Relaxed point defects in Si3As3Sb (C2/m)

Each is one defect in a periodic cell, named by the atoms that it adds and removes. Nearby atoms may have rearranged, and its site needn't be the most stable one. Unless it was free, the lattice is the bulk crystal's, which may come from another functional.

One interstitial Si atom (As24Sb8Si25, charge +1, atomic moments summing to 0.4 μB), loosely relaxed in r2SCAN+rVV10:
57
Lattice="-7.6773 -5.5883 0.0598 7.6773 -9.3139 -0.0598 -5.7393 0 11.8363" pbc="T T T"
As -1.727 -9.288 0.922
As -1.656 -5.624 1.002
As -1.616 -12.986 1.068
Si 2.394 -5.536 1.12
As -1.608 -1.896 1.088
Si 2.54 -9.319 1.203
Si -5.284 -7.459 1.159
Si -5.249 -3.78 1.229
Si -3.007 -11.156 1.715
Si 4.81 -9.303 1.729
Si -3.016 -7.443 1.699
Si -2.971 -3.751 1.737
As 1.437 -3.717 2.272
As 1.563 -7.504 2.414
As -6.229 -5.607 2.353
As 1.575 -11.119 2.456
Si -0.164 -9.303 3.187
As -3.015 -11.094 4.083
Si -4.613 -9.3 4.122
As 4.745 -9.269 4.108
As -3.066 -7.462 4.074
Si -4.602 -5.61 4.144
As -3.016 -3.79 4.105
Si 3.204 -7.427 4.197
Si -4.43 -1.852 4.291
Sb -7.801 -7.441 5.255
Sb 0.028 -5.718 5.31
Sb -7.546 -3.618 5.448
Sb 0.454 -9.332 5.786
Sb -5.933 -9.278 6.366
Sb -5.876 -5.688 6.41
Sb 2.123 -7.249 6.567
Sb -5.463 -2.027 6.685
Si -1.166 -13.011 7.648
Si -8.954 -7.461 7.603
Si -1.198 -5.646 7.609
As -2.763 -3.79 7.624
As -2.674 -11.148 7.725
As -2.71 -7.51 7.709
As -10.422 -5.55 7.719
Si -1.159 -9.312 7.794
As -7.308 -7.454 9.381
As -7.257 -11.183 9.457
As -7.239 -3.729 9.511
As 0.465 -9.309 9.554
Si -2.873 -3.752 9.991
Si -2.779 -11.177 10.104
Si -2.791 -7.466 10.088
Si -10.499 -5.581 10.1
Si -8.282 -9.311 10.513
Si -0.51 -11.19 10.647
Si -0.52 -7.427 10.627
Si -8.222 -5.608 10.607
As -4.17 -5.619 10.732
As -4.158 -1.864 10.703
As -4.128 -13.027 10.776
As -4.097 -9.323 10.834

One interstitial Si atom (As24Sb8Si25, charge -1, atomic moments summing to 0.5 μB), loosely relaxed in r2SCAN+rVV10:
57
Lattice="-7.6773 -5.5883 0.0598 7.6773 -9.3139 -0.0598 -5.7393 0 11.8363" pbc="T T T"
As -1.695 -1.882 1.016
As -1.667 -13.063 1.062
As -1.631 -9.293 1.119
As -1.683 -5.567 1.07
Si -5.368 -3.74 1.109
Si 2.397 -9.316 1.16
Si -5.269 -7.469 1.2
Si 2.459 -5.593 1.183
Si -3.101 -3.72 1.539
Si 4.671 -9.336 1.674
Si -2.951 -11.173 1.779
Si -3.003 -7.439 1.757
As 1.366 -11.161 2.248
As -6.307 -5.628 2.309
As 1.492 -3.741 2.323
As 1.502 -7.446 2.365
Si -3.515 -3.706 3.777
As 4.612 -9.359 4.032
As -3.028 -11.167 4.146
Si 2.952 -11.095 4.085
As -3.11 -7.409 4.119
Si -4.572 -9.322 4.179
Si 3.143 -7.466 4.169
Si -4.72 -5.635 4.164
As -1.556 -3.718 4.847
Sb 0.018 -5.764 5.32
Sb 0.045 -9.205 5.391
Sb -7.641 -7.296 5.386
Sb -7.566 -3.786 5.471
Sb -5.847 -9.328 6.436
Sb 1.898 -11.116 6.456
Sb 2.112 -7.589 6.555
Sb -5.546 -5.448 6.616
Si -1.221 -9.294 7.646
As -2.588 -3.713 7.625
As -2.709 -11.196 7.661
Si -8.744 -7.435 7.749
As -2.737 -7.447 7.724
Si -1.14 -5.633 7.663
Si -8.859 -3.75 7.72
As -10.335 -5.643 7.765
As 0.388 -9.315 9.436
As -7.232 -11.181 9.547
As -7.265 -3.727 9.523
As -7.189 -7.444 9.574
Si -2.844 -11.194 10.033
Si -2.812 -7.447 10.081
Si -10.491 -5.6 10.116
Si -2.751 -3.725 10.051
As -4.218 -13.061 10.637
Si -0.572 -11.176 10.579
Si -0.543 -7.446 10.608
Si -8.191 -9.308 10.712
Si -8.217 -5.598 10.676
As -4.12 -1.885 10.739
As -4.14 -9.307 10.754
As -4.094 -5.572 10.792

One interstitial Sb atom (As24Sb9Si24, charge +1), loosely relaxed in r2SCAN+rVV10:
57
Lattice="-7.6773 -5.5883 0.0598 7.6773 -9.3139 -0.0598 -5.7393 0 11.8363" pbc="T T T"
As -1.768 -9.329 0.892
As -1.653 -5.654 0.996
As -1.654 -12.905 1.051
Si 2.549 -9.242 1.143
Si 2.268 -5.587 1.055
As -1.582 -1.843 1.085
Si -5.306 -7.44 1.152
Si -5.161 -3.783 1.257
Si -3.153 -11.127 1.622
Si 4.809 -9.246 1.701
Si -3.033 -7.481 1.681
Si -2.878 -3.745 1.758
As 1.304 -3.696 2.163
As 1.398 -7.491 2.266
As 1.875 -11.135 2.416
As -6.181 -5.574 2.422
Sb -0.561 -10.556 3.525
As -3.325 -11.081 4.001
As -3.1 -7.559 4.048
Si -4.819 -9.249 4.054
As 4.755 -9.16 4.079
Si 3.03 -7.467 4.061
As -2.879 -3.817 4.125
Si -4.52 -5.637 4.216
Si -4.254 -1.86 4.331
Sb -0.117 -5.753 5.207
Sb -7.767 -7.346 5.302
Sb -7.373 -3.747 5.449
Sb 0.436 -9.464 5.853
Sb -6.06 -9.334 6.315
Sb 1.995 -7.269 6.431
Sb -5.63 -5.84 6.56
Sb -5.368 -2.094 6.695
Si -8.968 -7.435 7.604
Si -1.234 -5.678 7.56
As -2.767 -3.793 7.581
As -2.65 -11.211 7.713
As -2.734 -7.556 7.668
As -10.405 -5.51 7.714
Si -8.766 -3.714 7.685
Si -1.179 -9.355 7.82
As -7.288 -11.185 9.403
As -7.317 -7.481 9.368
As 0.472 -9.307 9.543
As -7.189 -3.737 9.517
Si -2.906 -3.757 9.945
Si -2.812 -7.485 10.039
Si -2.743 -11.205 10.091
Si -10.472 -5.565 10.087
Si -8.322 -9.328 10.49
Si -0.476 -11.199 10.642
Si -0.539 -7.416 10.59
Si -8.198 -5.617 10.593
As -4.219 -5.643 10.633
As -4.148 -1.83 10.674
As -4.092 -13.025 10.822
As -4.092 -9.362 10.789

One interstitial Sb atom (As24Sb9Si24, charge +3), loosely relaxed in r2SCAN+rVV10:
57
Lattice="-7.6773 -5.5883 0.0598 7.6773 -9.3139 -0.0598 -5.7393 0 11.8363" pbc="T T T"
As -1.595 -9.319 0.914
As -1.667 -5.654 0.945
As -1.51 -13.1 1.053
As -1.613 -1.976 1.063
Si 2.499 -9.323 1.197
Si -5.241 -7.525 1.192
Si 2.528 -5.674 1.217
Si -5.28 -3.745 1.164
Si -2.836 -11.223 1.669
Si 4.791 -9.372 1.653
Si -2.958 -7.513 1.677
Si -3.01 -3.805 1.688
As 1.445 -11.181 2.261
As -6.238 -5.653 2.278
As 1.584 -7.475 2.447
As 1.582 -3.805 2.366
As -2.772 -11.194 4.02
Si 3.048 -11.189 4.045
As 4.687 -9.389 4.027
Si -4.605 -5.758 4.028
Si -4.363 -9.405 4.12
As -2.955 -7.475 4.061
Si 3.323 -7.422 4.145
As -3.211 -3.803 4.076
Sb -0.705 -2.213 4.954
Sb -0.196 -5.023 5.21
Sb -7.722 -3.79 5.34
Sb 0.284 -9.008 5.403
Sb -6.198 -6.135 6.019
Sb 1.882 -11.241 6.361
Sb -5.407 -10.007 6.461
Sb 2.457 -7.4 6.641
Si -9.352 -7.623 7.454
Si -1.203 -5.507 7.587
As -2.516 -11.16 7.659
Si -0.923 -9.344 7.657
As -2.452 -7.527 7.699
As -10.571 -5.57 7.702
As -3.044 -3.961 7.722
Si -8.864 -3.828 7.667
Sb -5.31 -7.649 8.306
As -7.799 -7.54 9.296
As -7.2 -11.163 9.413
As -7.228 -3.853 9.427
As 0.626 -9.403 9.486
Si -2.694 -11.203 10.034
Si -2.569 -7.487 10.096
Si -10.62 -5.635 10.088
Si -2.936 -3.841 10.075
Si -0.423 -11.263 10.579
Si -8.322 -9.456 10.606
Si -0.314 -7.501 10.581
Si -8.34 -5.585 10.594
As -4.14 -13.001 10.696
As -3.959 -9.308 10.737
As -4.088 -5.773 10.828
As -4.207 -1.954 10.774

One interstitial Sb atom (As24Sb9Si24, charge -1), loosely relaxed in r2SCAN+rVV10:
57
Lattice="-7.6773 -5.5883 0.0598 7.6773 -9.3139 -0.0598 -5.7393 0 11.8363" pbc="T T T"
As -1.713 -12.959 1.008
As -1.754 -9.411 1.002
As -1.636 -5.671 1.054
Si 2.248 -5.627 1.067
As -1.62 -1.832 1.092
Si 2.467 -9.283 1.166
Si -5.278 -7.456 1.227
Si -5.134 -3.798 1.278
Si -3.181 -11.193 1.64
Si 4.732 -9.262 1.712
Si -3.003 -7.517 1.735
Si -2.867 -3.755 1.8
As 1.333 -3.715 2.234
As 1.336 -7.517 2.293
As 1.793 -11.199 2.411
As -6.14 -5.582 2.495
Sb -0.753 -11.169 3.549
As -3.412 -11.17 4.003
Si -4.78 -9.256 4.146
As 4.687 -9.172 4.089
As -3.052 -7.566 4.1
Si 2.914 -7.507 4.185
As -2.876 -3.771 4.172
Si -4.464 -5.626 4.307
Si -4.324 -1.854 4.318
Sb -0.002 -5.701 5.32
Sb 0.257 -9.204 5.408
Sb -7.586 -7.307 5.457
Sb -7.361 -3.843 5.5
Sb -5.879 -9.36 6.48
Sb 2.092 -7.182 6.63
Sb -5.601 -1.844 6.567
Sb -5.463 -5.766 6.725
As -2.721 -7.601 7.615
Si -1.288 -5.65 7.572
As -2.798 -3.743 7.609
As -2.58 -11.197 7.667
Si -1.051 -9.356 7.657
Si -8.91 -7.445 7.669
Si -8.75 -3.736 7.713
As -10.359 -5.537 7.761
As -7.365 -11.2 9.43
As 0.518 -9.319 9.474
As -7.307 -7.508 9.472
As -7.187 -3.747 9.55
Si -2.846 -7.526 9.978
Si -2.902 -3.757 9.982
Si -2.722 -11.204 10.051
Si -10.451 -5.584 10.128
Si -0.591 -7.496 10.53
Si -0.466 -11.176 10.62
Si -8.332 -9.348 10.59
As -4.222 -5.662 10.62
Si -8.184 -5.618 10.656
As -4.136 -1.834 10.75
As -4.059 -13.039 10.831
As -4.112 -9.394 10.769

One interstitial Sb atom (As24Sb9Si24, charge -3), loosely relaxed in r2SCAN+rVV10:
57
Lattice="-7.6773 -5.5883 0.0598 7.6773 -9.3139 -0.0598 -5.7393 0 11.8363" pbc="T T T"
As -1.649 -1.939 0.877
As -1.605 -13.096 0.983
As -1.566 -9.282 1.091
Si 2.472 -9.347 1.065
As -1.634 -5.522 1.063
Si -5.307 -3.766 1.122
Si -5.194 -7.469 1.288
Si 2.584 -5.654 1.339
Si 4.749 -9.41 1.562
Si -3.052 -3.703 1.678
Si -2.803 -11.194 1.849
Si -2.912 -7.412 1.756
As 1.355 -11.17 2.081
As -6.268 -5.622 2.322
As 1.658 -7.565 2.426
As 1.648 -3.779 2.472
Si 2.838 -11.059 3.943
As 4.758 -9.607 3.894
As -3.391 -3.604 4.028
As -3.017 -7.337 4.094
As -2.7 -11.148 4.215
Si 3.468 -7.621 4.172
Si -4.69 -5.589 4.158
Si -4.334 -9.323 4.279
Sb -0.416 -9.019 5.111
Sb -1.051 -5.004 5.166
Sb -7.766 -3.882 5.24
Sb 1.535 -5.864 5.279
Sb -7.561 -7.808 5.491
Sb 1.495 -10.891 6.15
Sb -5.744 -5.484 6.495
Sb -5.298 -9.135 6.692
Sb 2.668 -7.997 6.66
Si -1.191 -13.067 7.511
Si -1.295 -9.217 7.52
As -2.744 -11.202 7.584
As -10.224 -5.715 7.748
Si -1.317 -5.47 7.664
Si -8.705 -7.564 7.799
As -2.772 -7.337 7.751
As -2.771 -3.626 7.889
As 0.392 -9.276 9.304
As -7.246 -11.119 9.438
As -7.239 -3.714 9.369
As -7.11 -7.44 9.605
Si -2.818 -11.192 9.934
Si -2.791 -7.416 10.086
Si -10.41 -5.623 10.105
Si -2.749 -3.696 10.217
Si -0.543 -11.177 10.43
Si -0.507 -7.424 10.524
As -4.109 -13.087 10.632
Si -8.145 -5.548 10.636
Si -8.137 -9.289 10.707
As -4.101 -9.308 10.689
As -4.076 -1.848 10.841
As -4.036 -5.575 10.955

One interstitial Sb atom (As24Sb9Si24, charge +2, atomic moments summing to 0.5 μB), loosely relaxed in r2SCAN+rVV10:
57
Lattice="-7.6773 -5.5883 0.0598 7.6773 -9.3139 -0.0598 -5.7393 0 11.8363" pbc="T T T"
As -1.568 -9.318 0.943
As -1.68 -5.659 0.941
As -1.613 -1.983 1.049
As -1.499 -13.113 1.059
Si -5.278 -3.752 1.142
Si 2.513 -9.324 1.176
Si -5.235 -7.542 1.191
Si 2.583 -5.655 1.255
Si -2.797 -11.224 1.712
Si 4.796 -9.382 1.663
Si -2.958 -7.522 1.689
Si -3.01 -3.808 1.681
As 1.461 -11.184 2.245
As -6.24 -5.659 2.243
As 1.613 -7.474 2.43
As 1.592 -3.809 2.389
Si 3.047 -11.197 4.043
As 4.688 -9.4 4.037
Si -4.621 -5.769 4.001
As -2.779 -11.195 4.061
As -2.976 -7.483 4.071
As -3.227 -3.82 4.066
Si -4.393 -9.418 4.189
Si 3.318 -7.431 4.152
Sb -0.775 -2.304 4.935
Sb -0.093 -13.071 5.246
Sb -0.145 -5.091 5.222
Sb 0.244 -9.038 5.37
Sb -6.302 -6.129 5.901
Sb 1.858 -11.246 6.346
Sb -5.413 -9.953 6.576
Sb 2.362 -7.368 6.582
Si -9.313 -7.632 7.472
Si -0.941 -9.364 7.64
Si -1.166 -5.536 7.593
As -2.533 -11.184 7.655
As -2.448 -7.529 7.713
As -10.578 -5.608 7.683
As -2.996 -3.975 7.739
Si -8.878 -3.853 7.656
Sb -5.305 -7.203 8.288
As -7.742 -7.524 9.308
As -7.172 -11.189 9.427
As -7.243 -3.858 9.426
As 0.615 -9.41 9.47
Si -2.714 -11.206 10.027
Si -2.578 -7.493 10.107
Si -10.627 -5.643 10.07
Si -2.875 -3.842 10.086
Si -0.441 -11.265 10.566
Si -8.254 -9.453 10.611
Si -0.321 -7.514 10.589
Si -8.357 -5.595 10.591
As -4.154 -13.012 10.683
As -3.979 -9.309 10.738
As -4.187 -1.977 10.768
As -4.032 -5.746 10.884

One interstitial Sb atom (As24Sb9Si24, charge -2, atomic moments summing to 0.4 μB), relaxed in r2SCAN+rVV10:
57
Lattice="-7.6773 -5.5883 0.0598 7.6773 -9.3139 -0.0598 -5.7393 0 11.8363" pbc="T T T"
As -1.637 -1.936 0.89
As -1.597 -13.081 0.971
As -1.637 -5.523 1.049
As -1.565 -9.278 1.079
Si 2.49 -9.345 1.083
Si -5.303 -3.76 1.13
Si -5.202 -7.46 1.283
Si 2.576 -5.631 1.328
Si 4.767 -9.397 1.572
Si -3.043 -3.703 1.68
Si -2.811 -11.184 1.819
Si -2.919 -7.409 1.751
As 1.363 -11.162 2.097
As -6.259 -5.618 2.336
As 1.705 -7.544 2.463
As 1.624 -3.765 2.459
Si 2.861 -11.067 3.949
As 4.771 -9.58 3.913
As -3.376 -3.611 4.03
As -3.005 -7.34 4.09
As -2.738 -11.165 4.185
Si 3.46 -7.615 4.212
Si -4.683 -5.595 4.168
Si -4.355 -9.315 4.264
Sb -0.316 -9.064 5.145
Sb -1.071 -5.009 5.156
Sb 1.518 -5.827 5.251
Sb -7.749 -3.887 5.252
Sb -7.574 -7.816 5.481
Sb 1.532 -10.984 6.166
Sb -5.744 -5.51 6.505
Sb -5.311 -9.129 6.686
Sb 2.576 -7.96 6.67
Si -1.19 -13.072 7.521
Si -1.272 -9.223 7.534
As -2.743 -11.202 7.589
As -2.77 -7.355 7.743
As -10.248 -5.71 7.739
Si -1.332 -5.472 7.654
Si -8.733 -7.562 7.781
As -2.796 -3.63 7.88
As 0.402 -9.283 9.312
As -7.245 -11.121 9.413
As -7.232 -3.719 9.371
As -7.127 -7.439 9.578
Si -2.809 -11.189 9.951
Si -2.788 -7.418 10.082
Si -10.42 -5.62 10.099
Si -2.758 -3.697 10.209
Si -0.532 -11.184 10.445
Si -0.502 -7.421 10.514
As -4.112 -13.077 10.642
Si -8.151 -5.551 10.627
Si -8.138 -9.289 10.691
As -4.094 -9.304 10.706
As -4.085 -1.847 10.839
As -4.043 -5.577 10.946

One interstitial As atom (As25Sb8Si24, charge +1), loosely relaxed in r2SCAN+rVV10:
57
Lattice="-7.6773 -5.5883 0.0598 7.6773 -9.3139 -0.0598 -5.7393 0 11.8363" pbc="T T T"
As -1.721 -12.992 1.063
As -1.721 -9.367 1.056
As -1.627 -5.61 1.09
Si 2.26 -5.57 1.119
As -1.627 -1.8 1.093
Si 2.41 -9.281 1.221
Si -5.259 -7.435 1.306
Si -5.165 -3.751 1.309
Si -3.156 -11.174 1.622
Si 4.679 -9.28 1.757
Si -2.976 -7.471 1.788
Si -2.88 -3.704 1.79
As 1.346 -7.454 2.33
As 1.368 -3.686 2.341
As 1.662 -11.19 2.45
As -6.099 -5.553 2.551
As -0.834 -11.103 3.721
As -3.33 -11.161 3.972
As -2.824 -3.706 4.143
Si -4.704 -9.254 4.214
As 4.567 -9.225 4.157
As -3.019 -7.528 4.166
Si 2.925 -7.467 4.192
Si -4.378 -5.552 4.311
Si -4.426 -1.94 4.315
Sb -0.139 -5.678 5.331
Sb -7.855 -3.948 5.324
Sb 0.133 -9.317 5.366
Sb -7.466 -6.983 5.564
Sb -5.697 -9.59 6.596
Sb 2.07 -6.985 6.615
Sb -5.707 -2.368 6.558
Sb -5.269 -5.566 6.792
Si -1.235 -13.079 7.686
As -2.662 -11.179 7.742
Si -1.131 -9.355 7.665
As -2.728 -7.542 7.705
Si -1.256 -5.622 7.668
As -2.674 -3.676 7.694
Si -8.834 -7.365 7.76
As -10.457 -5.6 7.848
As -7.306 -11.188 9.506
As 0.484 -9.308 9.454
As -7.252 -3.734 9.526
As -7.244 -7.454 9.554
Si -2.773 -11.181 10.12
Si -2.846 -7.483 10.076
Si -2.842 -3.705 10.07
Si -10.479 -5.586 10.211
Si -0.498 -11.151 10.62
Si -0.565 -7.481 10.586
Si -8.254 -9.312 10.654
Si -8.199 -5.593 10.702
As -4.2 -5.592 10.677
As -4.143 -9.351 10.819
As -4.139 -1.836 10.842
As -4.101 -13.03 10.873

One interstitial As atom (As25Sb8Si24, charge +3), loosely relaxed in r2SCAN+rVV10:
57
Lattice="-7.6773 -5.5883 0.0598 7.6773 -9.3139 -0.0598 -5.7393 0 11.8363" pbc="T T T"
As -1.505 -13.086 0.937
As -1.586 -9.321 0.965
As -1.573 -1.977 0.989
As -1.659 -5.647 1.055
Si 2.554 -9.355 1.182
Si -5.25 -7.5 1.24
Si 2.544 -5.682 1.178
Si -5.258 -3.755 1.204
Si -2.822 -11.238 1.644
Si 4.855 -9.388 1.61
Si -2.981 -3.773 1.715
Si -2.975 -7.527 1.757
As 1.502 -11.178 2.291
As 1.549 -3.838 2.318
As 1.696 -7.514 2.444
As -6.238 -5.634 2.359
As -2.724 -11.236 3.995
As 4.86 -9.467 3.992
Si 3.124 -11.161 4.063
Si -4.43 -9.568 4.062
Si 3.47 -7.546 4.109
Si -4.619 -5.68 4.131
As -3.139 -3.776 4.091
As -3.096 -7.546 4.168
Sb -0.428 -5.163 5.046
Sb -0.047 -13.064 5.263
Sb 0.118 -8.954 5.297
Sb -7.762 -7.801 5.555
As -5.618 -10.562 5.928
Sb 1.835 -11.097 6.325
Sb -5.833 -5.601 6.434
Sb 2.46 -7.496 6.536
Si -1.324 -5.501 7.529
Si -1.206 -13.072 7.605
Si -1.096 -9.274 7.583
As -2.629 -11.144 7.656
Sb -5.671 -8.589 7.717
Si -9.165 -7.525 7.707
As -2.681 -7.483 7.694
As -10.505 -5.558 7.743
As -2.989 -3.796 7.758
As -7.3 -11.066 9.325
As 0.522 -9.332 9.364
As -7.233 -3.778 9.439
As -7.598 -7.459 9.504
Si -2.727 -11.175 10.041
Si -2.709 -7.44 10.066
Si -10.561 -5.596 10.123
Si -2.948 -3.79 10.129
Si -0.448 -11.198 10.534
Si -0.406 -7.462 10.488
As -4.13 -12.996 10.735
Si -8.333 -9.369 10.659
Si -8.286 -5.512 10.685
As -3.999 -9.307 10.783
As -4.156 -5.71 10.84
As -4.192 -1.877 10.81

One interstitial As atom (As25Sb8Si24, charge -1), loosely relaxed in r2SCAN+rVV10:
57
Lattice="-7.6773 -5.5883 0.0598 7.6773 -9.3139 -0.0598 -5.7393 0 11.8363" pbc="T T T"
As -1.596 -13.056 1.009
As -1.62 -5.542 1.048
As -1.614 -1.911 0.985
As -1.573 -9.298 1.06
Si 2.486 -9.328 1.155
Si -5.266 -3.748 1.194
Si -5.188 -7.451 1.285
Si 2.539 -5.603 1.29
Si 4.769 -9.362 1.637
Si -2.998 -3.713 1.721
Si -2.853 -11.178 1.799
Si -2.903 -7.424 1.754
As 1.408 -11.16 2.211
As -6.205 -5.616 2.39
As 1.591 -3.737 2.426
As 1.663 -7.49 2.467
Si 2.964 -11.11 4.032
As 4.753 -9.474 3.992
As -2.952 -7.383 4.094
As -3.259 -3.646 4.072
As -2.822 -11.175 4.166
Si -4.396 -9.301 4.24
Si 3.363 -7.541 4.211
Si -4.61 -5.619 4.209
Sb -0.908 -5.094 5.11
As 1.558 -5.651 5.163
Sb 0.025 -9.112 5.337
Sb -7.648 -7.846 5.443
Sb -7.646 -3.89 5.358
Sb 1.728 -11.171 6.311
Sb -5.389 -9.143 6.637
Sb 2.238 -7.69 6.595
Sb -5.692 -5.61 6.55
Si -1.2 -9.254 7.624
Si -1.322 -5.504 7.627
As -2.678 -11.19 7.658
As -2.742 -7.415 7.747
As -10.31 -5.68 7.749
Si -8.846 -3.77 7.658
Si -8.797 -7.55 7.754
As -2.819 -3.671 7.84
As -7.253 -11.131 9.4
As 0.429 -9.3 9.404
As -7.216 -3.726 9.441
As -7.175 -7.445 9.548
Si -2.776 -11.186 10.032
Si -2.782 -7.428 10.098
Si -10.432 -5.612 10.116
Si -2.784 -3.712 10.176
Si -0.504 -11.193 10.542
Si -0.497 -7.415 10.55
Si -8.161 -5.568 10.643
As -4.101 -13.061 10.711
Si -8.162 -9.302 10.669
As -4.081 -9.307 10.765
As -4.088 -1.847 10.845
As -4.073 -5.588 10.91

One interstitial As atom (As25Sb8Si24, charge -3), loosely relaxed in r2SCAN+rVV10:
57
Lattice="-7.6773 -5.5883 0.0598 7.6773 -9.3139 -0.0598 -5.7393 0 11.8363" pbc="T T T"
As -1.698 -9.353 0.91
As -1.659 -5.614 1.016
As -1.673 -12.945 1.072
Si 2.348 -5.602 1.105
As -1.627 -1.82 1.123
Si -5.255 -7.462 1.16
Si 2.45 -9.301 1.26
Si -5.16 -3.758 1.434
Si -3.077 -11.129 1.723
Si 4.731 -9.245 1.723
Si -2.98 -7.512 1.66
Si -2.87 -3.724 1.884
As 1.334 -3.706 2.137
As 1.408 -7.451 2.317
As 1.612 -11.184 2.523
As -6.094 -5.677 2.505
Si -4.834 -9.207 4.048
As -2.973 -7.682 3.999
As -3.332 -11.037 4.084
As 4.691 -9.146 4.067
Si 2.999 -7.416 4.138
Si -4.313 -5.727 4.256
As -2.802 -3.675 4.255
Si -4.348 -1.789 4.302
Sb -8.103 -7.185 5.213
Sb -0.139 -5.732 5.213
Sb -6.392 -3.969 5.288
As -1.101 -12.437 5.447
Sb 0.005 -9.728 5.484
Sb -6.202 -9.075 6.25
Sb 1.825 -7.399 6.43
Sb -5.18 -6.051 6.722
Sb -5.396 -1.738 6.69
Si -1.256 -5.61 7.548
Si -9.033 -7.341 7.618
As -2.806 -3.746 7.607
Si -1.402 -12.892 7.703
As -2.648 -7.547 7.715
Si -1.146 -9.419 7.783
As -10.519 -5.461 7.836
As -2.885 -11.073 7.938
As -7.303 -11.144 9.4
As -7.345 -7.392 9.401
As -7.33 -3.644 9.472
As 0.468 -9.286 9.573
Si -2.878 -3.719 9.963
Si -2.808 -7.46 10.076
Si -10.54 -5.534 10.178
Si -2.835 -11.128 10.264
Si -8.281 -9.29 10.524
Si -0.544 -7.383 10.604
Si -8.255 -5.544 10.619
Si -0.543 -11.134 10.687
As -4.164 -5.606 10.684
As -4.165 -1.839 10.724
As -4.148 -9.268 10.889
As -4.112 -13.01 10.994

One interstitial As atom (As25Sb8Si24, charge +2, atomic moments summing to 0.5 μB), loosely relaxed in r2SCAN+rVV10:
57
Lattice="-7.6773 -5.5883 0.0598 7.6773 -9.3139 -0.0598 -5.7393 0 11.8363" pbc="T T T"
As -1.532 -13.11 0.946
As -1.595 -9.329 0.957
As -1.602 -1.969 1.003
As -1.667 -5.651 1.054
Si 2.515 -9.357 1.164
Si -5.248 -7.508 1.249
Si 2.534 -5.69 1.159
Si -5.28 -3.766 1.218
Si -2.834 -11.248 1.632
Si 4.808 -9.388 1.619
Si -2.997 -3.776 1.703
Si -2.974 -7.535 1.759
As 1.472 -11.184 2.288
As 1.549 -3.847 2.305
As 1.659 -7.506 2.425
As -6.231 -5.655 2.401
As -2.73 -11.25 3.977
Si -4.431 -9.582 4.048
As 4.796 -9.46 3.993
Si 3.089 -11.177 4.063
Si 3.428 -7.526 4.1
As -3.144 -3.766 4.064
As -3.071 -7.574 4.16
Si -4.582 -5.693 4.168
Sb -0.43 -5.088 5.063
Sb 0.164 -8.975 5.318
Sb -7.875 -7.814 5.443
Sb -7.638 -3.893 5.397
As -5.612 -10.48 5.932
Sb 1.829 -11.112 6.336
Sb 2.46 -7.432 6.541
Sb -5.512 -5.443 6.596
Sb -5.756 -8.279 7.51
Si -1.262 -5.52 7.546
As -2.609 -11.162 7.644
Si -1.06 -9.293 7.591
Si -9.163 -7.518 7.674
As -2.624 -7.494 7.679
Si -8.874 -3.784 7.69
As -10.522 -5.567 7.76
As -2.942 -3.817 7.768
As -7.255 -11.128 9.364
As 0.524 -9.349 9.396
As -7.596 -7.446 9.485
As -7.25 -3.786 9.476
Si -2.75 -11.181 10.034
Si -2.724 -7.471 10.049
Si -10.58 -5.603 10.134
Si -2.921 -3.803 10.129
Si -0.476 -11.2 10.55
Si -0.436 -7.472 10.499
Si -8.298 -9.391 10.628
As -4.151 -13.004 10.745
Si -8.311 -5.529 10.695
As -4.047 -9.317 10.761
As -4.151 -5.718 10.819
As -4.183 -1.9 10.818

Si in place of one Sb atom (As24Sb7Si25, charge +1), loosely relaxed in r2SCAN+rVV10:
56
Lattice="-7.6773 -5.5883 0.0598 7.6773 -9.3139 -0.0598 -5.7393 0 11.8363" pbc="T T T"
As -1.655 -5.589 1.028
As -1.614 -13.035 1.139
As -1.619 -9.288 1.079
As -1.644 -1.885 1.053
Si 2.467 -9.295 1.216
Si -5.25 -7.522 1.229
Si 2.473 -5.603 1.213
Si -5.245 -3.676 1.243
Si 4.737 -9.324 1.732
Si -2.936 -11.151 1.805
Si -2.967 -7.443 1.753
Si -2.963 -3.738 1.759
As -6.191 -5.603 2.346
As 1.454 -3.75 2.343
As 1.488 -11.156 2.365
As 1.529 -7.448 2.408
As 4.668 -9.332 4.107
As -3.003 -7.467 4.124
Si -4.44 -5.602 4.116
As -3.02 -3.726 4.132
As -3.046 -11.095 4.174
Si -4.597 -9.273 4.193
Si 3.179 -7.431 4.195
Si -4.561 -1.883 4.217
Si -6.554 -5.596 4.934
Sb -0.252 -12.811 5.185
Sb -7.907 -7.7 5.275
Sb 0.217 -9.29 5.478
Sb 0.228 -5.6 5.483
Sb -5.742 -9.099 6.517
Sb -5.773 -2.079 6.515
Sb 2.093 -7.451 6.575
Si -1.259 -13.075 7.62
As -2.7 -11.138 7.71
Si -1.116 -9.294 7.708
Si -8.888 -7.45 7.712
As -2.63 -7.435 7.737
Si -1.081 -5.596 7.723
As -2.661 -3.784 7.722
As -10.457 -5.632 7.767
As -7.264 -3.743 9.44
As 0.485 -9.314 9.507
As -7.225 -7.431 9.473
As -7.167 -11.166 9.585
Si -2.78 -11.161 10.089
Si -2.727 -7.446 10.111
Si -10.492 -5.601 10.143
Si -2.751 -3.744 10.096
Si -0.505 -11.193 10.59
Si -8.213 -5.59 10.626
Si -8.157 -9.291 10.678
Si -0.463 -7.442 10.671
As -4.119 -13.029 10.782
As -4.077 -9.287 10.811
As -4.07 -5.6 10.807
As -4.123 -1.894 10.771
